Relaxed point defects in TlGaTe2 (I4/mcm)

Each is one defect in a periodic cell, named by the atoms that it adds and removes. Nearby atoms may have rearranged, and its site needn't be the most stable one. Unless it was free, the lattice is the bulk crystal's, which may come from another functional.

Te in place of one Ga atom (Ga11Te25Tl12, charge +1), relaxed in r2SCAN+rVV10:
48
Lattice="4.2326 4.2326 10.2548 -4.2326 -4.2326 10.2548 8.4652 -8.4652 0" pbc="T T T"
Tl 4.197 -4.207 1.684
Tl 0.036 -0.058 1.757
Te 5.649 -6.989 3.395
Te 2.838 -1.467 3.413
Tl 8.396 -8.507 5.149
Tl 4.209 -4.287 5.146
Ga 8.461 -4.233 5.282
Te 5.7 -9.923 6.772
Te 2.773 -7.007 6.776
Te 1.391 -2.782 6.81
Te 5.69 -1.435 6.809
Te 2.772 1.423 6.803
Te 7.057 -5.719 6.951
Ga 4.239 -8.465 8.4
Ga 0.006 -4.229 8.542
Tl 4.199 -4.161 8.499
Ga 4.228 -0.007 8.541
Ga 8.468 -4.23 8.615
Tl 0.059 -0.039 8.564
Te 2.763 -10.001 9.998
Te 5.731 -6.932 9.986
Te 5.64 1.463 10.237
Te 1.476 -5.663 10.255
Te 9.942 -5.669 10.292
Te -1.471 -2.802 10.252
Te 6.989 -2.797 10.29
Te 2.823 -1.465 10.262
Te 4.233 -8.456 11.925
Ga -0.004 -4.24 11.949
Tl 0.042 -0.018 11.933
Ga 4.238 0.004 11.947
Tl 4.217 -4.172 12.016
Ga 8.463 -4.236 11.978
Te 1.39 -2.77 13.65
Te 5.693 -1.43 13.646
Te 2.778 1.43 13.645
Te 7.054 -5.714 13.668
Te 5.759 -9.975 14.005
Te 2.712 -6.934 14.015
Ga 8.469 -4.23 15.339
Tl 8.5 -8.421 15.4
Ga 0.004 -4.233 15.365
Tl 4.297 -4.186 15.408
Ga 4.225 -0.011 15.364
Te 2.842 -1.459 17.092
Te 5.64 -6.983 17.189
Tl 0.017 -0.074 18.747
Tl 4.19 -4.212 18.825

Te in place of one Ga atom (Ga11Te25Tl12, charge +2, atomic moments summing to 0.6 μB), relaxed in r2SCAN+rVV10:
48
Lattice="4.2326 4.2326 10.2548 -4.2326 -4.2326 10.2548 8.4652 -8.4652 0" pbc="T T T"
Tl 4.204 -4.219 1.676
Tl 0.078 -0.061 1.765
Te 5.622 -7.015 3.42
Te 2.845 -1.48 3.384
Tl 4.143 -4.346 5.135
Tl 8.31 -8.579 5.151
Ga 8.464 -4.24 5.368
Te 5.712 -1.43 6.748
Te 2.745 1.433 6.733
Te 5.651 -9.936 6.793
Te 2.725 -7.038 6.781
Te 1.369 -2.787 6.793
Te 7.014 -5.736 7.043
Ga 4.242 -8.428 8.417
Ga -0.001 -4.234 8.536
Tl 4.171 -4.111 8.46
Ga 4.25 -0.007 8.51
Tl 0.075 -0.072 8.556
Ga 8.473 -4.22 8.661
Te 5.778 -6.847 9.889
Te 2.871 -9.887 10.209
Te 1.488 -5.661 10.238
Te -1.472 -2.798 10.25
Te 2.844 -1.457 10.223
Te 5.639 1.466 10.206
Te 9.962 -5.663 10.304
Te 6.994 -2.771 10.309
Ga 0.008 -4.238 11.928
Tl 0.096 -0.004 11.919
Ga 4.242 0.01 11.93
Te 4.398 -8.377 12.005
Tl 4.241 -4.155 11.974
Ga 8.458 -4.244 11.977
Te 7.027 -5.739 13.636
Te 1.405 -2.767 13.627
Te 5.679 -1.431 13.64
Te 2.765 1.418 13.629
Te 2.708 -7.033 13.98
Te 5.739 -10.041 14.108
Ga 8.422 -4.259 15.343
Ga 0.002 -4.232 15.323
Tl 8.505 -8.41 15.379
Tl 4.252 -4.181 15.372
Ga 4.204 -0.022 15.354
Te 2.82 -1.464 17.09
Te 5.642 -6.966 17.238
Tl 4.19 -4.172 18.823
Tl 0.016 -0.081 18.751

Te in place of one Tl atom (Ga12Te25Tl11, charge +3), relaxed in r2SCAN+rVV10:
48
Lattice="4.2326 4.2326 10.2548 -4.2326 -4.2326 10.2548 8.4652 -8.4652 0" pbc="T T T"
Tl 4.073 -4.129 1.662
Te 8.403 -7.631 1.843
Te 5.674 -7.002 3.335
Te 2.708 -1.396 3.403
Ga 4.213 -0.004 5.122
Tl 4.112 -4.167 5.168
Ga 8.244 -4.237 5.172
Tl 0.019 -0.106 5.298
Te 5.794 -9.988 6.839
Te 2.856 -7.147 6.821
Te 5.657 -1.492 6.798
Te 7.03 -5.756 6.899
Te 1.311 -2.81 6.916
Te 2.763 1.401 6.854
Ga 4.42 -8.487 8.492
Tl 4.197 -4.261 8.528
Ga 8.526 -4.266 8.529
Ga 4.221 -0.071 8.534
Ga -0.106 -4.358 8.551
Tl 0.113 0.038 8.682
Te 5.66 -6.954 10.234
Te 7.024 -2.831 10.205
Te 5.627 1.432 10.207
Te 2.876 -9.945 10.301
Te 1.415 -5.693 10.254
Te 10.071 -5.592 10.288
Te -1.579 -2.855 10.336
Te 2.839 -1.505 10.288
Ga 4.149 -8.174 11.941
Ga 8.455 -4.251 11.897
Ga 0 -4.258 11.985
Tl 4.22 -4.123 11.987
Ga 4.272 -0.021 11.953
Tl 0.176 0.112 11.97
Te 5.601 -9.864 13.562
Te 7.133 -5.713 13.643
Te 2.845 1.455 13.649
Te 2.661 -6.975 13.706
Te 1.382 -2.789 13.658
Te 5.726 -1.463 13.685
Tl 4.292 -4.303 15.326
Ga 8.568 -4.361 15.39
Tl 0.197 -0.005 15.365
Ga 4.235 -0.028 15.374
Te 5.647 -7.109 16.97
Te 2.822 -1.555 17.043
Tl 0.041 -0.199 18.68
Tl 4.085 -4.35 18.754

Te in place of one Tl atom (Ga12Te25Tl11, charge +1), relaxed in r2SCAN+rVV10:
48
Lattice="4.2326 4.2326 10.2548 -4.2326 -4.2326 10.2548 8.4652 -8.4652 0" pbc="T T T"
Tl 4.221 -4.221 1.586
Te 0.018 0.012 2.947
Te 5.718 -7.094 3.294
Te 2.746 -1.372 3.312
Ga 0.086 -4.235 5.04
Ga 8.371 -4.236 5.049
Tl 4.242 -4.255 5.053
Tl -0.009 -0.02 6.06
Te 2.811 -7.021 6.696
Te 5.649 -1.449 6.69
Te 5.61 -9.979 6.825
Te 6.958 -5.621 6.783
Te 1.521 -2.852 6.756
Te 2.835 1.499 6.817
Ga 4.157 -8.475 8.471
Ga 0.032 -4.234 8.459
Tl 4.232 -4.228 8.482
Ga 8.448 -4.22 8.465
Ga 4.287 -0.008 8.463
Tl 0.001 -0.005 9.117
Te 5.707 1.451 10.144
Te 2.746 -9.917 10.18
Te 5.602 -7.036 10.163
Te 1.453 -5.7 10.179
Te 9.907 -5.643 10.158
Te -1.441 -2.824 10.152
Te 7.015 -2.762 10.18
Te 2.859 -1.434 10.186
Ga 4.148 -8.458 11.837
Ga 8.441 -4.257 11.84
Ga 0.016 -4.216 11.838
Ga 4.323 0.006 11.833
Tl 4.239 -4.233 11.875
Tl 8.463 -8.449 12.351
Te 5.605 -9.956 13.541
Te 2.867 1.5 13.536
Te 2.762 -7.011 13.568
Te 7.063 -5.666 13.602
Te 1.396 -2.791 13.578
Te 5.702 -1.456 13.562
Ga 8.514 -4.297 15.331
Ga -0.04 -4.159 15.326
Tl 4.224 -4.228 15.259
Tl -0.004 -0.014 15.718
Te 5.618 -7.05 16.959
Te 2.85 -1.414 16.973
Tl 4.237 -4.233 18.668
Tl 8.46 -8.457 19.197

Te in place of one Tl atom (Ga12Te25Tl11, charge +2, atomic moments summing to 0.6 μB), relaxed in r2SCAN+rVV10:
48
Lattice="4.2326 4.2326 10.2548 -4.2326 -4.2326 10.2548 8.4652 -8.4652 0" pbc="T T T"
Tl 4.223 -4.215 1.527
Te 8.467 -8.452 3.065
Te 5.709 -7.074 3.291
Te 2.743 -1.39 3.311
Tl 4.236 -4.253 5.039
Tl -0.027 -0.037 6.135
Te 2.806 -7.005 6.699
Te 1.45 -2.801 6.737
Te 5.658 -1.46 6.696
Te 5.656 -9.93 6.783
Te 7.028 -5.681 6.766
Te 2.775 1.438 6.793
Ga 4.193 -8.431 8.461
Ga -0.02 -4.214 8.466
Tl 4.237 -4.229 8.478
Ga 8.507 -4.237 8.458
Ga 4.268 -0.043 8.466
Tl 0.024 0.017 9.203
Te 2.785 -9.914 10.14
Te 7.035 -2.794 10.149
Te 5.678 1.458 10.118
Te 5.613 -7.011 10.179
Te 1.436 -5.664 10.164
Te 9.962 -5.646 10.167
Te -1.479 -2.796 10.165
Te 2.859 -1.455 10.208
Ga 4.15 -8.463 11.831
Ga 8.453 -4.271 11.831
Ga -0.005 -4.198 11.838
Ga 4.324 0.017 11.833
Tl 4.24 -4.233 11.892
Tl 8.468 -8.446 12.4
Te 5.616 -9.96 13.547
Te 2.845 1.496 13.548
Te 2.751 -7.025 13.564
Te 7.066 -5.664 13.597
Te 1.386 -2.797 13.587
Te 5.714 -1.443 13.56
Tl 4.219 -4.233 15.249
Ga 4.155 -8.46 15.29
Ga 8.489 -4.272 15.314
Ga -0.033 -4.191 15.32
Ga 4.292 -0.024 15.283
Tl -0.013 -0.049 15.74
Te 5.631 -7.044 16.945
Te 2.841 -1.423 16.976
Tl 4.244 -4.24 18.647
Tl 8.477 -8.444 19.152

Ga in place of one Te atom (Ga13Te23Tl12, charge +1), relaxed in r2SCAN+rVV10:
48
Lattice="4.2326 4.2326 10.2548 -4.2326 -4.2326 10.2548 8.4652 -8.4652 0" pbc="T T T"
Tl 4.286 -4.276 1.681
Tl 0.113 0.079 1.732
Te 5.645 -7.025 3.385
Te 2.88 -1.488 3.424
Tl 8.423 -8.468 5.09
Tl 4.184 -4.386 5.155
Ga 8.404 -4.297 5.24
Ga 4.238 -0.027 5.153
Te 2.599 -7.085 6.57
Te 5.677 -9.832 6.798
Te 1.44 -2.801 6.783
Te 2.785 1.436 6.833
Te 5.693 -1.425 6.906
Te 7.06 -5.789 6.974
Ga 4.125 -8.347 8.285
Ga 0.113 -4.282 8.498
Tl 4.319 -4.083 8.465
Ga 8.525 -4.267 8.566
Tl 0.13 -0.006 8.553
Ga 4.268 0.063 8.565
Ga 4.344 -6.882 10.244
Te 10.042 -5.653 10.249
Te 5.686 1.521 10.242
Te 2.956 -9.8 10.258
Te 1.601 -5.749 10.257
Te -1.285 -2.868 10.253
Te 7.041 -2.829 10.25
Te 2.87 -1.439 10.263
Ga 8.52 -4.276 11.932
Tl 0.134 -0.002 11.946
Ga 4.281 0.071 11.94
Ga 0.105 -4.287 12.012
Tl 4.349 -4.075 12.036
Ga 4.162 -8.318 12.217
Te 7.065 -5.786 13.548
Te 5.701 -1.423 13.602
Te 5.681 -9.836 13.708
Te 1.442 -2.796 13.704
Te 2.787 1.433 13.671
Te 2.603 -7.081 13.926
Tl 4.161 -4.384 15.349
Ga 8.418 -4.282 15.259
Tl 8.43 -8.481 15.412
Ga 4.229 -0.042 15.355
Te 5.637 -7.027 17.091
Te 2.88 -1.492 17.106
Tl 4.279 -4.298 18.828
Tl 0.103 0.084 18.767

Ga in place of one Te atom (Ga13Te23Tl12, charge +3), relaxed in r2SCAN+rVV10:
48
Lattice="4.2326 4.2326 10.2548 -4.2326 -4.2326 10.2548 8.4652 -8.4652 0" pbc="T T T"
Tl 4.16 -4.173 1.745
Tl 0.042 -0.093 1.775
Te 5.685 -6.944 3.432
Te 2.879 -1.421 3.467
Ga 4.281 -8.415 5.046
Tl 0.131 0.039 5.116
Ga 0.03 -4.197 5.151
Tl 4.268 -4.123 5.183
Te 5.685 -9.806 6.895
Te 2.842 -7.061 6.891
Te 7.179 -5.582 6.899
Te 1.432 -2.75 6.859
Te 5.731 -1.399 6.871
Te 2.792 1.472 6.852
Ga 3.28 -9.467 7.888
Ga 5.347 -7.251 8.577
Ga 0.035 -4.21 8.588
Tl 4.189 -4.01 8.619
Tl 0.202 -0.025 8.617
Ga 4.245 0.024 8.559
Ga 8.494 -4.195 8.71
Te 1.505 -5.643 10.283
Te 9.975 -5.642 10.321
Te -1.447 -2.786 10.273
Te 7.015 -2.747 10.325
Te 2.84 -1.431 10.289
Te 5.638 1.484 10.28
Te 2.722 -10.039 10.363
Tl 8.528 -8.386 11.979
Ga 0.037 -4.194 11.979
Ga 8.497 -4.193 12.009
Tl 4.282 -4.135 12.023
Ga 4.243 0.031 12.013
Ga 4.027 -8.703 12.122
Te 5.769 -9.87 13.642
Te 2.847 -6.968 13.638
Te 7.072 -5.677 13.676
Te 1.434 -2.726 13.692
Te 5.721 -1.392 13.699
Te 2.787 1.466 13.714
Ga 4.312 -8.423 15.3
Ga 0.048 -4.186 15.414
Tl 4.228 -4.096 15.393
Tl 0.121 0.042 15.441
Te 2.864 -1.427 17.121
Te 5.589 -6.945 17.18
Tl 0.097 -0.186 18.828
Tl 4.069 -4.113 18.904

Ga in place of one Te atom (Ga13Te23Tl12, charge -1), relaxed in r2SCAN+rVV10:
48
Lattice="4.2326 4.2326 10.2548 -4.2326 -4.2326 10.2548 8.4652 -8.4652 0" pbc="T T T"
Tl 8.441 -8.35 1.708
Tl 4.352 -4.28 1.685
Te 5.607 -7.055 3.411
Te 2.868 -1.474 3.422
Ga 8.409 -4.306 5.136
Tl -0.032 -0.059 5.073
Tl 4.24 -4.246 5.17
Te 5.696 -9.966 6.774
Te 2.737 -7.091 6.753
Te 1.419 -2.77 6.815
Te 2.73 1.415 6.837
Te 7.028 -5.767 6.908
Te 5.694 -1.384 6.851
Ga 0.076 -4.266 8.533
Tl 4.288 -4.145 8.499
Tl -0.053 -0.057 8.537
Ga 4.224 0.027 8.546
Ga 4.426 -8.373 8.561
Ga 8.454 -4.264 8.552
Ga 5 -6.552 10.239
Te 9.912 -5.704 10.246
Te -1.396 -2.856 10.248
Te 5.625 1.482 10.239
Te 2.875 -9.908 10.256
Te 1.558 -5.704 10.254
Te 7.029 -2.792 10.254
Te 2.823 -1.444 10.268
Ga 4.423 -8.357 11.939
Ga 0.061 -4.279 11.969
Ga 8.457 -4.273 11.95
Tl 4.298 -4.176 12.028
Tl -0.038 -0.039 11.953
Ga 4.245 0.035 11.96
Te 7.042 -5.767 13.616
Te 5.692 -9.958 13.728
Te 2.734 -7.083 13.75
Te 1.418 -2.77 13.663
Te 5.705 -1.387 13.654
Te 2.74 1.415 13.661
Tl 4.222 -4.245 15.349
Ga 8.427 -4.294 15.368
Ga -0.005 -4.219 15.385
Tl -0.026 -0.072 15.424
Ga 4.223 -0.002 15.371
Te 5.599 -7.06 17.071
Te 2.874 -1.474 17.105
Tl 8.42 -8.352 18.791
Tl 4.36 -4.291 18.829

Ga in place of one Te atom (Ga13Te23Tl12, charge -3), loosely relaxed in r2SCAN+rVV10:
48
Lattice="4.2326 4.2326 10.2548 -4.2326 -4.2326 10.2548 8.4652 -8.4652 0" pbc="T T T"
Tl 8.382 -8.29 1.73
Tl 4.321 -4.279 1.718
Te 5.587 -7.021 3.442
Te 2.828 -1.469 3.44
Ga 8.418 -4.272 5.049
Ga 0.007 -4.22 5.11
Tl -0.04 -0.103 5.118
Tl 4.185 -4.117 5.355
Te 5.687 -9.924 6.83
Te 2.669 -7.066 6.782
Te 1.349 -2.726 6.844
Te 5.696 -1.409 6.826
Te 2.758 1.411 6.838
Te 7.088 -5.735 6.858
Ga -0.052 -4.211 8.529
Ga 8.479 -4.24 8.537
Ga 4.217 -0.03 8.543
Tl 8.339 -8.445 8.615
Tl 4.364 -4.593 8.6
Ga 4.436 -8.193 8.742
Te 2.816 -9.897 10.247
Ga 5.981 -6.737 10.24
Te 1.392 -5.645 10.244
Te 9.968 -5.645 10.247
Te -1.515 -2.784 10.241
Te 7.048 -2.784 10.243
Te 5.607 1.469 10.226
Te 2.891 -1.527 10.258
Ga 4.433 -8.19 11.741
Tl 8.319 -8.43 11.873
Tl 4.367 -4.616 11.884
Ga 4.235 -0.014 11.939
Ga -0.064 -4.222 11.955
Ga 8.469 -4.249 11.954
Te 1.343 -2.728 13.619
Te 2.765 1.41 13.643
Te 5.679 -9.918 13.66
Te 2.667 -7.071 13.707
Te 7.089 -5.727 13.663
Te 5.699 -1.405 13.66
Tl 4.176 -4.109 15.111
Ga 8.434 -4.258 15.444
Ga 0.011 -4.215 15.377
Tl -0.033 -0.111 15.366
Te 5.58 -7.022 17.024
Te 2.832 -1.472 17.065
Tl 4.325 -4.28 18.747
Tl 8.372 -8.293 18.752

Ga in place of one Te atom (Ga13Te23Tl12, charge +2, atomic moments summing to 0.6 μB), loosely relaxed in r2SCAN+rVV10:
48
Lattice="4.2326 4.2326 10.2548 -4.2326 -4.2326 10.2548 8.4652 -8.4652 0" pbc="T T T"
Tl 4.222 -4.263 1.688
Tl 0.104 -0.024 1.735
Te 5.668 -7.012 3.391
Te 2.878 -1.484 3.438
Tl 8.458 -8.449 5.092
Tl 4.24 -4.365 5.14
Ga 8.451 -4.261 5.212
Ga 4.248 -0.017 5.151
Te 2.665 -7.046 6.657
Te 5.701 -9.848 6.815
Te 1.444 -2.801 6.78
Te 2.793 1.436 6.839
Te 7.086 -5.747 6.929
Te 5.719 -1.434 6.879
Ga 4.078 -8.506 8.315
Ga 0.06 -4.234 8.477
Tl 4.367 -4.026 8.47
Ga 8.537 -4.255 8.559
Tl 0.14 -0.004 8.551
Ga 4.278 0.046 8.557
Te 10.025 -5.662 10.25
Te 5.688 1.498 10.244
Te 2.902 -9.89 10.259
Ga 4.107 -6.782 10.255
Te 1.495 -5.738 10.254
Te -1.336 -2.841 10.25
Te 7.068 -2.805 10.25
Te 2.887 -1.456 10.262
Ga 8.533 -4.26 11.941
Ga 4.284 0.053 11.949
Ga 0.053 -4.24 12.027
Tl 4.389 -4.027 12.025
Tl 0.137 -0.001 11.95
Ga 4.085 -8.502 12.19
Te 7.087 -5.747 13.588
Te 5.721 -1.439 13.625
Te 5.702 -9.851 13.692
Te 1.449 -2.796 13.698
Te 2.79 1.432 13.668
Te 2.663 -7.044 13.845
Ga 8.461 -4.252 15.29
Tl 8.466 -8.461 15.413
Tl 4.236 -4.365 15.36
Ga 4.234 -0.037 15.354
Te 5.665 -7.014 17.092
Te 2.875 -1.49 17.091
Tl 4.227 -4.273 18.816
Tl 0.101 -0.018 18.769

Ga in place of one Te atom (Ga13Te23Tl12, charge -2, atomic moments summing to 0.4 μB), loosely relaxed in r2SCAN+rVV10:
48
Lattice="4.2326 4.2326 10.2548 -4.2326 -4.2326 10.2548 8.4652 -8.4652 0" pbc="T T T"
Tl 8.408 -8.281 1.716
Tl 4.301 -4.282 1.689
Te 5.596 -7.012 3.43
Te 2.81 -1.464 3.423
Ga 8.429 -4.253 5.057
Tl -0.057 -0.079 5.084
Ga 4.22 -0.006 5.124
Ga 4.211 -8.472 5.184
Tl 4.201 -4.181 5.215
Te 5.699 -9.895 6.834
Te 2.673 -7.03 6.774
Te 7.078 -5.719 6.847
Te 1.372 -2.781 6.815
Te 5.675 -1.434 6.835
Te 2.752 1.408 6.839
Ga -0.025 -4.231 8.531
Ga 8.477 -4.24 8.531
Ga 4.216 -0.024 8.544
Tl 8.425 -8.426 8.57
Tl 4.327 -4.5 8.564
Ga 4.381 -8.198 8.704
Te 2.817 -9.897 10.248
Ga 5.96 -6.769 10.23
Te 1.407 -5.677 10.243
Te 9.963 -5.637 10.248
Te -1.472 -2.797 10.243
Te 7.026 -2.809 10.244
Te 5.608 1.461 10.229
Te 2.864 -1.526 10.253
Ga 4.395 -8.202 11.776
Tl 8.399 -8.413 11.911
Tl 4.335 -4.529 11.917
Ga 4.23 -0.012 11.938
Ga 8.466 -4.251 11.96
Ga -0.036 -4.243 11.956
Te 1.374 -2.779 13.646
Te 5.673 -1.433 13.649
Te 2.753 1.404 13.643
Te 5.695 -9.892 13.66
Te 2.686 -7.037 13.707
Te 7.08 -5.716 13.674
Tl 4.186 -4.17 15.262
Tl -0.047 -0.091 15.4
Ga 4.208 -0.02 15.36
Te 5.589 -7.01 17.037
Te 2.808 -1.464 17.088
Tl 8.395 -8.276 18.764
Tl 4.306 -4.289 18.789

Ga in place of one Tl atom (Ga13Te24Tl11, charge +2), loosely relaxed in r2SCAN+rVV10:
48
Lattice="4.2326 4.2326 10.2548 -4.2326 -4.2326 10.2548 8.4652 -8.4652 0" pbc="T T T"
Tl 4.154 -4.014 1.654
Te 5.833 -7.282 3.168
Te 2.844 -1.416 3.474
Tl 0.225 0.04 5.07
Tl 4.42 -4.033 5.175
Ga 0.312 -4.361 5.259
Te 2.937 -7.021 6.684
Te 2.756 1.442 6.847
Te 5.737 -9.958 6.854
Te 7.129 -5.625 6.861
Te 1.514 -2.738 6.869
Te 5.747 -1.314 6.922
Ga 8.356 -3.927 8.435
Ga 4.252 -8.463 8.5
Tl 4.259 -4.26 8.531
Ga 0.038 -4.16 8.585
Tl -0.097 -0.147 8.551
Ga 4.202 0.07 8.611
Te 9.737 -5.712 10.136
Te 2.806 -9.866 10.234
Te 5.632 -7.014 10.239
Te 6.935 -2.645 10.232
Te 1.481 -5.626 10.278
Te -1.506 -2.826 10.272
Te 2.821 -1.481 10.266
Te 5.399 1.644 10.417
Ga 8.172 -4.26 11.86
Tl 8.329 -8.582 11.974
Ga 4.226 -8.471 11.951
Tl 4.141 -4.291 11.986
Ga -0.02 -4.212 11.983
Ga 4.248 -0.143 11.983
Ga 11.188 -5.197 12.238
Te 5.657 -9.925 13.651
Te 2.791 -7.015 13.673
Te 7.053 -5.755 13.673
Te 1.404 -2.746 13.67
Te 5.83 -1.461 13.653
Te 2.733 1.182 13.772
Ga 8.574 -4.371 15.335
Tl 4.262 -4.182 15.327
Ga 4.297 -8.426 15.362
Ga 0.043 -4.187 15.426
Tl -0.085 -0.12 15.578
Te 5.683 -6.897 17.048
Te 2.914 -1.411 17.106
Tl 4.365 -4.093 18.773
Tl 8.45 -8.283 19.002

Ga in place of one Tl atom (Ga13Te24Tl11, charge +1, atomic moments summing to 0.6 μB), relaxed in r2SCAN+rVV10:
48
Lattice="4.2326 4.2326 10.2548 -4.2326 -4.2326 10.2548 8.4652 -8.4652 0" pbc="T T T"
Tl 4.17 -4.137 1.67
Ga 7.609 -9.077 1.822
Te 5.713 -7.146 3.311
Te 2.842 -1.444 3.448
Tl 0.162 0.06 4.971
Ga 0.094 -4.244 5.163
Tl 4.354 -4.157 5.152
Te 2.835 -7.041 6.782
Te 7.104 -5.676 6.848
Te 1.442 -2.749 6.83
Te 2.756 1.433 6.839
Te 5.706 -9.93 6.865
Te 5.721 -1.36 6.894
Ga 4.218 -8.488 8.538
Tl 4.236 -4.233 8.514
Ga 8.444 -4.133 8.517
Tl -0.054 -0.093 8.5
Ga 0.023 -4.189 8.559
Ga 4.202 0.042 8.578
Te 9.83 -5.714 10.249
Te 6.979 -2.766 10.249
Te 2.804 -9.926 10.28
Te 5.607 -7.022 10.253
Te 1.469 -5.64 10.268
Te -1.487 -2.822 10.265
Te 2.811 -1.467 10.261
Te 5.492 1.582 10.35
Ga 8.321 -4.276 11.942
Ga 4.215 -8.48 11.972
Tl 8.335 -8.534 11.967
Tl 4.184 -4.257 11.978
Ga -0.015 -4.223 11.974
Ga 4.197 -0.062 11.979
Te 5.671 -9.91 13.665
Te 2.77 -7.028 13.682
Te 7.043 -5.737 13.706
Te 1.391 -2.752 13.669
Te 5.728 -1.417 13.661
Te 2.707 1.349 13.695
Tl 4.247 -4.185 15.334
Ga 4.259 -8.445 15.378
Ga 8.519 -4.301 15.373
Ga 0.023 -4.212 15.408
Tl -0.056 -0.068 15.568
Te 5.647 -6.965 17.082
Te 2.871 -1.428 17.099
Tl 4.315 -4.177 18.792
Tl 8.487 -8.329 18.995

Tl in place of one Te atom (Ga12Te23Tl13, charge +1), relaxed in r2SCAN+rVV10:
48
Lattice="4.2326 4.2326 10.2548 -4.2326 -4.2326 10.2548 8.4652 -8.4652 0" pbc="T T T"
Tl 4.281 -4.238 1.653
Tl 0.076 0.073 1.72
Te 5.641 -6.995 3.324
Te 2.854 -1.484 3.406
Tl 8.457 -8.442 5.062
Tl 4.235 -4.314 5.088
Ga 4.214 -0.027 5.139
Ga 8.459 -4.268 5.207
Te 2.668 -7.041 6.633
Te 5.717 -9.897 6.727
Te 1.377 -2.798 6.787
Te 2.756 1.425 6.839
Te 7.044 -5.746 6.887
Te 5.666 -1.436 6.886
Ga 4.118 -8.496 8.223
Tl 4.111 -4.055 8.422
Ga 0.031 -4.265 8.538
Tl 0.1 -0.028 8.525
Ga 8.467 -4.266 8.553
Ga 4.226 0.032 8.555
Tl 5.353 -6.8 10.068
Te 1.51 -5.703 10.245
Te 9.96 -5.671 10.248
Te 6.95 -2.873 10.24
Te 5.634 1.487 10.24
Te 3.082 -9.674 10.3
Te -1.393 -2.812 10.252
Te 2.81 -1.449 10.263
Ga 8.459 -4.269 11.931
Ga 4.236 0.044 11.95
Ga 0.039 -4.266 11.961
Tl 0.065 -0.01 11.991
Tl 4.167 -4.093 12.062
Ga 4.428 -8.242 12.206
Te 7.05 -5.738 13.625
Te 5.671 -1.434 13.615
Te 1.4 -2.794 13.685
Te 2.75 1.427 13.661
Te 5.756 -9.904 13.78
Te 2.713 -7.044 13.833
Ga 8.469 -4.235 15.259
Tl 4.163 -4.332 15.397
Ga 4.189 -0.052 15.353
Tl -0.025 -0.026 15.446
Te 5.631 -7.006 17.135
Te 2.837 -1.487 17.114
Tl 8.5 -8.389 18.796
Tl 4.232 -4.295 18.852

Tl in place of one Te atom (Ga12Te23Tl13, charge +3), loosely relaxed in r2SCAN+rVV10:
48
Lattice="4.2326 4.2326 10.2548 -4.2326 -4.2326 10.2548 8.4652 -8.4652 0" pbc="T T T"
Tl 4.139 -4.122 1.689
Tl 0.052 -0.188 1.73
Te 5.715 -6.899 3.355
Te 2.885 -1.437 3.476
Ga 4.411 -8.447 5.099
Ga 0.047 -4.205 5.105
Tl 4.407 -4.134 5.121
Tl 0.148 0.07 5.093
Te 5.798 -9.96 6.802
Te 1.43 -2.753 6.822
Te 2.899 -7.074 6.856
Te 7.168 -5.601 6.878
Te 5.775 -1.375 6.856
Te 2.793 1.448 6.856
Ga 3.53 -9.409 7.884
Ga -0.003 -4.171 8.522
Tl 4.282 -3.881 8.459
Ga 4.259 0.023 8.545
Ga 8.54 -4.178 8.608
Tl 0.081 0.007 8.557
Tl 4.389 -6.944 10.08
Te 2.688 -10.086 10.262
Te 9.971 -5.662 10.264
Te 1.435 -5.618 10.26
Te -1.472 -2.782 10.256
Te 7.067 -2.726 10.26
Te 2.841 -1.433 10.265
Te 5.659 1.479 10.252
Ga 8.53 -4.182 11.922
Ga -0.018 -4.174 11.998
Tl 4.294 -3.952 12.024
Tl 0.062 0.016 11.965
Ga 4.262 0.024 11.974
Ga 3.598 -9.315 12.557
Te 5.799 -9.969 13.717
Te 2.898 -7.056 13.652
Te 7.161 -5.611 13.66
Te 1.43 -2.748 13.672
Te 5.77 -1.384 13.66
Te 2.795 1.444 13.662
Ga 4.385 -8.46 15.398
Ga 0.054 -4.188 15.411
Tl 4.392 -4.122 15.365
Tl 0.154 0.071 15.423
Te 5.687 -6.894 17.134
Te 2.886 -1.439 17.064
Tl 4.137 -4.117 18.827
Tl 0.06 -0.191 18.787

Tl in place of one Te atom (Ga12Te23Tl13, charge -1), loosely relaxed in r2SCAN+rVV10:
48
Lattice="4.2326 4.2326 10.2548 -4.2326 -4.2326 10.2548 8.4652 -8.4652 0" pbc="T T T"
Tl 8.402 -8.286 1.709
Tl 4.33 -4.285 1.675
Te 5.606 -7.029 3.442
Te 2.812 -1.515 3.42
Tl 8.401 -8.524 5.035
Tl 4.283 -4.285 5.111
Ga 4.183 -0.067 5.144
Ga 4.219 -8.479 5.218
Te 5.722 -9.938 6.834
Te 2.66 -7.018 6.767
Te 7.065 -5.718 6.836
Te 1.371 -2.842 6.803
Te 2.731 1.391 6.834
Te 5.659 -1.453 6.876
Ga -0.015 -4.288 8.543
Tl 4.124 -4.174 8.461
Ga 8.472 -4.237 8.515
Tl 0.036 -0.116 8.477
Ga 4.219 0.018 8.55
Ga 4.354 -8.234 8.709
Tl 6.203 -6.452 10.241
Te 1.464 -5.704 10.249
Te 5.606 1.476 10.241
Te 2.773 -9.971 10.252
Te 9.901 -5.682 10.254
Te -1.443 -2.837 10.254
Te 7.016 -2.809 10.251
Te 2.805 -1.475 10.256
Ga 4.402 -8.279 11.779
Ga 4.223 0.026 11.948
Ga -0.024 -4.304 11.962
Tl 4.134 -4.157 12.043
Ga 8.464 -4.244 11.987
Tl 0.005 -0.116 12.04
Te 5.649 -1.453 13.626
Te 5.731 -9.962 13.694
Te 2.704 -7.037 13.707
Te 7.067 -5.717 13.689
Te 1.37 -2.842 13.675
Te 2.723 1.391 13.663
Ga 4.22 -8.499 15.291
Tl 4.257 -4.284 15.396
Ga 4.167 -0.073 15.359
Tl -0.051 -0.058 15.482
Te 5.605 -7.027 17.04
Te 2.805 -1.505 17.109
Tl 8.397 -8.271 18.798
Tl 4.324 -4.29 18.84
